Relaxed structures: PtCuPS2

In PtCuPS2, every S atom was replaced by Se or Te. Each began in the structure of PtCuPS2, and the atoms and the lattice relaxed within its symmetry.

PtCuPS2 (Cmc21), relaxed in HSE06:
{"group": "Cmc2_1", "cell": {"a": 3.682, "b": 15.747, "c": 5.707}, "sites": [["Cu", "4a", 0, 0.0491, 0.9953], ["P", "4a", 0, 0.2684, 0.5868], ["Pt", "4a", 0, 0.3173, 0.9799], ["S", "4a", 0, 0.0879, 0.3785], ["S", "4a", 0, 0.3764, 0.3667]]}

PtCuPSe2 (Cmc21), relaxed in PBEsol:
{"group": "Cmc2_1", "cell": {"a": 3.799, "b": 16.218, "c": 5.89}, "sites": [["Cu", "4a", 0, 0.0492, 0.9918], ["P", "4a", 0, 0.2651, 0.5977], ["Pt", "4a", 0, 0.3137, 0.9799], ["Se", "4a", 0, 0.0878, 0.3732], ["Se", "4a", 0, 0.3801, 0.3645]]}

PtCuPSe2 (Cmc21), relaxed in HSE06:
{"group": "Cmc2_1", "cell": {"a": 3.804, "b": 16.412, "c": 5.904}, "sites": [["Cu", "4a", 0, 0.0483, 0.9924], ["P", "4a", 0, 0.2656, 0.5948], ["Pt", "4a", 0, 0.3134, 0.9795], ["Se", "4a", 0, 0.0903, 0.3768], ["Se", "4a", 0, 0.3771, 0.3637]]}

PtCuPTe2 (Cmc21), relaxed in HSE06:
{"group": "Cmc2_1", "cell": {"a": 3.989, "b": 17.303, "c": 6.218}, "sites": [["Cu", "4a", 0, 0.0478, 0.9874], ["P", "4a", 0, 0.2621, 0.6058], ["Pt", "4a", 0, 0.3095, 0.9799], ["Te", "4a", 0, 0.0929, 0.3734], ["Te", "4a", 0, 0.3773, 0.3607]]}

PtCuPSe2 (Cmc21), held on the lattice of PtCuPS2, relaxed in r2SCAN:
{"group": "Cmc2_1", "cell": {"a": 3.685, "b": 15.7, "c": 5.735}, "sites": [["Cu", "4a", 0, 0.0484, 0.5049], ["P", "4a", 0, 0.2672, 0.9044], ["Pt", "4a", 0, 0.3136, 0.5203], ["Se", "4a", 0, 0.0871, 0.126], ["Se", "4a", 0, 0.3828, 0.1371]]}

PtCuPSe2 (Cmc21), held on the lattice of PtCuPS2, relaxed in PBEsol:
{"group": "Cmc2_1", "cell": {"a": 3.68, "b": 15.502, "c": 5.693}, "sites": [["Cu", "4a", 0, 0.0483, 0.9942], ["P", "4a", 0, 0.2671, 0.597], ["Pt", "4a", 0, 0.3134, 0.9808], ["Se", "4a", 0, 0.0881, 0.3732], ["Se", "4a", 0, 0.3844, 0.362]]}

PtCuPSe2 (Cmc21), held on the lattice of PtCuPS2, relaxed in HSE06:
{"group": "Cmc2_1", "cell": {"a": 3.683, "b": 15.746, "c": 5.707}, "sites": [["Cu", "4a", 0, 0.0472, 0.9936], ["P", "4a", 0, 0.2672, 0.5952], ["Pt", "4a", 0, 0.3134, 0.9802], ["Se", "4a", 0, 0.0895, 0.3756], ["Se", "4a", 0, 0.3814, 0.3626]]}
